Relaxed crystal structures

Rb4Au3Br (Im-3m), relaxed in r2SCAN+rVV10:
{"group": "Im-3m", "cell": {"a": 8.098}, "sites": [["Br", "2a", 0, 0, 0], ["Au", "6b", 0, 0.5, 0.5], ["Rb", "8c", 0.25, 0.25, 0.25]]}

Rb4Au3H (Im-3m), relaxed in r2SCAN+rVV10:
{"group": "Im-3m", "cell": {"a": 7.961}, "sites": [["H", "2a", 0, 0, 0], ["Au", "6b", 0, 0.5, 0.5], ["Rb", "8c", 0.25, 0.25, 0.25]]}

Rb2AuF (I4/mcm), relaxed in r2SCAN+rVV10:
{"group": "I4/mcm", "cell": {"a": 8.098, "c": 7.145}, "sites": [["Au", "4a", 0, 0, 0.25], ["F", "4b", 0, 0.5, 0.25], ["Rb", "8h", 0.1717, 0.6717, 0]]}

RbLi2Sb (Pmmn), relaxed in r2SCAN:
{"group": "Pmmn", "origin": 2, "cell": {"a": 4.791, "b": 7.36, "c": 6.738}, "sites": [["Sb", "2a", 0.25, 0.25, 0.1529], ["Li", "4e", 0.25, 0.5598, 0.9107], ["Rb", "2b", 0.25, 0.75, 0.395]]}

RbMgSb (P63/mmc), relaxed in r2SCAN+rVV10:
{"group": "P6_3/mmc", "cell": {"a": 4.823, "c": 10.982}, "sites": [["Rb", "2a", 0, 0, 0], ["Mg", "2c", "1/3", "2/3", 0.25], ["Sb", "2d", "1/3", "2/3", 0.75]]}

Rb4Au3Cl (Im-3m), relaxed in r2SCAN+rVV10:
{"group": "Im-3m", "cell": {"a": 8.009}, "sites": [["Cl", "2a", 0, 0, 0], ["Au", "6b", 0, 0.5, 0.5], ["Rb", "8c", 0.25, 0.25, 0.25]]}
